Relaxed crystal structures

V2O5 (C2/m), relaxed in r2SCAN+rVV10:
{"group": "C2/m", "cell": {"a": 15.229, "b": 3.564, "c": 10.084, "beta": 110.69}, "sites": [["V", "4i", 0.3416, 0, 0.1106], ["V", "4i", 0.1181, 0, 0.1179], ["V", "4i", 0.2924, 0, 0.416], ["O", "2a", 0, 0, 0], ["O", "4i", 0.8181, 0, 0.0561], ["O", "4i", 0.6369, 0, 0.0769], ["O", "4i", 0.444, 0, 0.2196], ["O", "4i", 0.2685, 0, 0.2243], ["O", "4i", 0.1125, 0, 0.2712], ["O", "4i", 0.2431, 0, 0.5745], ["O", "4i", 0.4012, 0, 0.4828]]}

V3O7 (C2/c), relaxed in r2SCAN+rVV10:
{"group": "C2/c", "cell": {"a": 16.262, "b": 4.648, "c": 5.267, "beta": 90.26}, "sites": [["V", "8f", 0.0992, 0.2436, 0.8388], ["V", "4d", 0.25, 0.25, 0.5], ["O", "4e", 0, 0.8869, 0.25], ["O", "8f", 0.0768, 0.4376, 0.0868], ["O", "8f", 0.1455, 0.0635, 0.4808], ["O", "8f", 0.2105, 0.4201, 0.7934]]}

V3O7 (Cc), relaxed in r2SCAN+rVV10:
{"group": "Cc", "cell": {"a": 16.378, "b": 4.604, "c": 5.304, "beta": 91.22}, "sites": [["V", "4a", 0.0992, 0.2406, 0.8388], ["V", "4a", 0.9012, 0.7545, 0.1607], ["V", "4a", 0.2512, 0.2626, 0.4784], ["O", "4a", 0.0036, 0.8919, 0.2602], ["O", "4a", 0.0806, 0.4483, 0.0832], ["O", "4a", 0.928, 0.564, 0.9186], ["O", "4a", 0.1497, 0.0586, 0.4926], ["O", "4a", 0.8591, 0.935, 0.5163], ["O", "4a", 0.2149, 0.4335, 0.8034], ["O", "4a", 0.7967, 0.5734, 0.2008]]}

V2O5 (I-4), relaxed in r2SCAN+rVV10:
{"group": "I-4", "cell": {"a": 15.077, "c": 3.535}, "sites": [["V", "2a", 0, 0, 0], ["V", "2c", 0, 0.5, 0.25], ["V", "8g", 0.2111, 0.1111, 0.0014], ["V", "8g", 0.116, 0.3286, -0.0247], ["O", "2b", 0, 0, 0.5], ["O", "8g", 0.1147, 0.0519, 0.0002], ["O", "8g", 0.1764, 0.2148, 0.0076], ["O", "8g", 0.0203, 0.283, -0.0191], ["O", "8g", 0.2462, 0.1053, 0.5041], ["O", "8g", 0.15, 0.3394, 0.4977], ["O", "8g", 0.08, 0.4465, 0.9979]]}

V2O5 (C2), relaxed in r2SCAN+rVV10:
{"group": "C2", "cell": {"a": 21.143, "b": 3.603, "c": 14.939, "beta": 135.13}, "sites": [["V", "2a", 0, 0.03, 0], ["V", "2b", 0, 0.2123, 0.5], ["V", "4c", 0.11, -0.0119, 0.8971], ["V", "4c", 0.1164, 0.929, 0.4447], ["V", "4c", 0.1727, 0.4997, 0.7888], ["V", "4c", 0.2126, -0.0585, 0.3234], ["O", "2a", 0, 0.4728, 0], ["O", "4c", 0.0188, 0.9347, 0.3016], ["O", "4c", 0.0514, 0.975, 0.9361], ["O", "4c", 0.0528, 0.4634, 0.6334], ["O", "4c", 0.0815, 0.9649, 0.5286], ["O", "4c", 0.1065, 0.4552, 0.8614], ["O", "4c", 0.1148, 0.9608, 0.1662], ["O", "4c", 0.1488, 0.4634, 0.489], ["O", "4c", 0.1598, 0.9648, 0.8079], ["O", "4c", 0.1776, 0.9751, 0.3935], ["O", "4c", 0.2159, 0.9525, 0.0378], ["O", "4c", 0.2177, 0.4939, 0.7365], ["O", "4c", 0.2449, 0.473, 0.3518]]}

V2O5 (P1), relaxed in r2SCAN+rVV10:
{"group": "P1", "cell": {"a": 7.032, "b": 10.609, "c": 11.195, "alpha": 89.62, "beta": 80.97, "gamma": 80.3}, "sites": [["V", "1a", 0, 0, 0], ["V", "1a", 0.0129, 0.6066, 0.1553], ["V", "1a", 0.0356, 0.1709, 0.4054], ["V", "1a", 0.0926, 0.2798, 0.0551], ["V", "1a", 0.2761, 0.7157, 0.9341], ["V", "1a", 0.3291, 0.8226, 0.5895], ["V", "1a", 0.3672, 0.9511, 0.2762], ["V", "1a", 0.3958, 0.3831, 0.8399], ["V", "1a", 0.4495, 0.4846, 0.5367], ["V", "1a", 0.4819, 0.047, 0.7158], ["V", "1a", 0.5037, 0.6134, 0.1906], ["V", "1a", 0.5326, 0.1721, 0.4083], ["V", "1a", 0.5716, 0.9972, 0.9976], ["V", "1a", 0.5865, 0.3026, 0.0758], ["V", "1a", 0.7798, 0.6886, 0.9297], ["V", "1a", 0.8271, 0.8196, 0.5881], ["V", "1a", 0.8624, 0.9431, 0.2873], ["V", "1a", 0.9073, 0.3799, 0.8045], ["V", "1a", 0.9637, 0.5079, 0.4596], ["V", "1a", 0.9818, 0.0448, 0.7119], ["O", "1a", 0.0237, 0.6756, 0.9913], ["O", "1a", 0.0266, 0.1118, 0.5397], ["O", "1a", 0.0564, 0.8557, 0.6295], ["O", "1a", 0.0733, 0.4578, 0.108], ["O", "1a", 0.0847, 0.2318, 0.1899], ["O", "1a", 0.108, 0.9841, 0.3137], ["O", "1a", 0.1245, 0.3565, 0.8619], ["O", "1a", 0.1274, 0.1221, 0.9741], ["O", "1a", 0.1749, 0.8729, 0.0133], ["O", "1a", 0.1932, 0.5066, 0.471], ["O", "1a", 0.2338, 0.647, 0.1626], ["O", "1a", 0.2611, 0.9999, 0.6853], ["O", "1a", 0.2852, 0.7562, 0.7974], ["O", "1a", 0.304, 0.1398, 0.3571], ["O", "1a", 0.3425, 0.53, 0.8948], ["O", "1a", 0.3539, 0.8822, 0.456], ["O", "1a", 0.3672, 0.2916, 0.9965], ["O", "1a", 0.3709, 0.6601, 0.5646], ["O", "1a", 0.3834, 0.4295, 0.6759], ["O", "1a", 0.3954, 0.0196, 0.1288], ["O", "1a", 0.4252, 0.1943, 0.7606], ["O", "1a", 0.4281, 0.8002, 0.2338], ["O", "1a", 0.4823, 0.3305, 0.4447], ["O", "1a", 0.4854, 0.9747, 0.864], ["O", "1a", 0.5058, 0.5654, 0.3249], ["O", "1a", 0.5063, 0.7102, 0.9776], ["O", "1a", 0.511, 0.1042, 0.5392], ["O", "1a", 0.5164, 0.4645, 0.1051], ["O", "1a", 0.5592, 0.2417, 0.2062], ["O", "1a", 0.563, 0.8467, 0.6385], ["O", "1a", 0.6013, 0.989, 0.3119], ["O", "1a", 0.6414, 0.3507, 0.8328], ["O", "1a", 0.6841, 0.4865, 0.5247], ["O", "1a", 0.6933, 0.1221, 0.9859], ["O", "1a", 0.7399, 0.6336, 0.1346], ["O", "1a", 0.7424, 0.8715, 0.0168], ["O", "1a", 0.7526, 0.0142, 0.6784], ["O", "1a", 0.8026, 0.1435, 0.366], ["O", "1a", 0.809, 0.5295, 0.8935], ["O", "1a", 0.8126, 0.751, 0.7998], ["O", "1a", 0.8405, 0.8864, 0.4546], ["O", "1a", 0.8455, 0.3123, 0.0314], ["O", "1a", 0.8772, 0.6621, 0.5548], ["O", "1a", 0.891, 0.0304, 0.1497], ["O", "1a", 0.9079, 0.8003, 0.2311], ["O", "1a", 0.9378, 0.5661, 0.3223], ["O", "1a", 0.9473, 0.1941, 0.7612], ["O", "1a", 0.9537, 0.4294, 0.6708], ["O", "1a", 0.9658, 0.9665, 0.8479], ["O", "1a", 0.99, 0.3334, 0.4287]]}
